Relaxed structures from a DFT study of an O vacancy holding one H in amorphous In-Ga-Zn oxide (In:Ga:Zn = 4:2:3)

They can include metastable forms and reference structures, such as a clean host or a free molecule. Learned potentials proposed many of the starting structures, and made any amorphous part.

A periodic cell (Ga16HIn32O95Zn24, charge +1), relaxed in HSE06:
168
Lattice="13.0016 0 0 0 13.0016 0 0 0 13.0016" pbc="T T T"
In 5.123 1.84 0.117
Zn 11.38 6.542 0.057
Ga 11.282 10.379 0.069
O 7.882 8.669 0.258
In 7.292 10.637 0.383
O 1.368 12.488 0.602
O 3.225 2.42 0.661
Zn 9.614 4.202 0.708
O 9.674 6.181 0.667
O 12.397 1.758 0.796
O 4.573 7.92 0.853
Ga 2.206 3.88 1.001
O 11.097 12.008 0.974
O 5.779 5.09 1.063
O 2.935 5.507 1.176
Ga 4.075 9.657 1.256
Zn 1.57 6.909 1.382
O 12.658 7.086 1.42
O 10.668 9.319 1.42
O 5.514 10.771 1.475
Zn 12.673 12.99 1.5
O 6.033 1.03 1.725
Ga 4.482 6.292 1.718
In 8.888 7.712 1.883
In 8.046 1.066 1.976
O 8.115 11.695 2.002
Ga 12.56 3.041 2.086
O 11.072 4.121 2.094
O 8.366 3.283 2.158
O 2.707 10.279 2.247
Ga 11.952 8.394 2.434
Zn 2.08 12.07 2.37
Zn 5.112 12.485 2.353
O 1.196 3.699 2.513
Zn 9.881 10.984 2.498
In 6.774 4.528 2.881
O 7.621 6.507 2.963
O 2.539 7.521 2.958
O 3.42 0.17 3.137
O 9.476 0.965 3.413
Zn 11.176 5.639 3.391
O 10.63 7.508 3.389
O 8.714 9.37 3.399
O 12.98 9.535 3.397
O 0.328 12.42 3.352
O 4.962 6.144 3.47
In 10.06 2.944 3.741
Zn 1.947 9.193 3.663
Zn 3.855 1.994 3.83
O 12.249 2.43 3.845
O 5.434 3.107 3.853
In 7.25 10.786 3.91
O 5.702 12.114 4.172
O 12.861 5.685 4.339
Ga 12.46 11.055 4.289
O 10.664 11.299 4.263
Zn 0.494 0.98 4.564
O 9.89 4.806 4.609
In 6.505 7.164 4.571
In 0.889 3.938 4.667
In 3.267 6.663 4.651
O 2.058 2.231 4.78
O 6.228 9.222 4.782
In 9.781 8.579 5.021
O 6.996 4.794 5.11
In 3.722 12.265 5.083
O 3.095 10.287 5.195
In 9.929 0.052 5.288
O 2.587 4.958 5.459
O 8.037 12.011 5.494
O 4.479 1.163 5.644
Ga 5.999 3.249 5.607
O 1.589 8.201 5.571
Zn 6.385 0.182 5.735
O 10.03 2.183 5.783
Ga 8.653 5.237 5.851
In 0.015 6.899 5.91
O 8.394 7.145 5.859
O 12.109 0.474 6.029
O 4.817 7.293 5.977
O 12.88 10.735 6.097
O 1.861 12.932 6.08
O 11.423 8.092 6.274
In 4.885 9.516 6.333
O 7.008 1.903 6.467
Ga 1.897 9.76 6.526
O 12.889 3.464 6.617
In 2.764 1.741 6.719
Ga 11.632 2.189 6.739
O 5.026 11.64 6.843
O 9.412 9.681 6.852
O 5.025 3.584 7.137
Zn 3.393 4.617 7.134
Ga 0.433 12.329 7.081
Zn 8.523 11.4 7.314
O 9.445 0.121 7.489
In 8.763 2.293 7.54
O 8.752 4.402 7.451
O 1.03 6.151 7.514
In 11.637 9.649 7.615
O 3.22 9.021 7.743
Zn 5.46 6.928 7.792
In 8.21 8.182 7.755
O 6.202 8.943 7.902
O 1.467 10.86 7.954
O 2.258 3.22 8.126
H 11.773 5.641 8.215
O 7.159 6.563 8.44
O 3.673 0.939 8.488
O 10.739 2.331 8.469
In 0.5 4.343 8.459
O 3.981 5.959 8.521
Ga 4.735 12.455 8.452
O 12.941 0.267 8.558
In 2.312 7.266 8.58
In 5.625 2.347 8.711
O 11.036 11.11 8.944
In 10.868 0.264 9.095
O 6.207 0.359 9.092
O 12.539 8.464 9.165
O 7.91 10.782 9.154
In 8.02 5.058 9.418
O 9.573 8.2 9.4
Ga 2.557 10.331 9.369
O 7.592 2.932 9.451
In 11.188 6.779 9.49
O 4.325 11.051 9.642
Zn 2.741 2.112 9.797
In 6.085 9.822 9.785
O 1.902 5.482 9.995
O 4.316 3.255 10.118
Zn 10.733 3.646 10.098
Ga 3.682 4.961 10.105
O 9.885 5.32 10.108
In 9.673 10.113 10.079
O 12.634 3.719 10.222
O 2.399 8.61 10.174
Zn 7.488 12.472 10.213
Zn 0.624 12.814 10.297
O 9.12 0.458 10.443
O 1.653 11.284 10.669
O 5.636 8.323 11.045
O 11.84 0.553 11.113
O 1.538 1.424 11.082
In 0.463 8.47 11.112
In 8.245 2.277 11.413
O 7.295 5.69 11.384
O 12.229 6.75 11.367
O 6.552 11.223 11.51
O 4.413 5.728 11.584
Zn 0.911 5.575 11.657
Zn 4.55 11.512 11.746
In 12.822 2.416 11.829
In 3.749 7.838 11.863
O 9.877 10.854 11.946
O 10.026 3.143 11.997
Zn 7.153 7.488 11.964
O 6.426 3.054 12.149
O 4.213 0.287 12.169
In 10.22 0.054 12.305
Ga 5.942 4.854 12.253
O 1.766 7.335 12.403
O 12.897 9.898 12.466
O 3.477 10.035 12.501
Zn 1.655 10.874 12.57
Zn 2.433 0.841 12.727
O 0.804 4.05 12.789
O 8.469 0.852 12.982
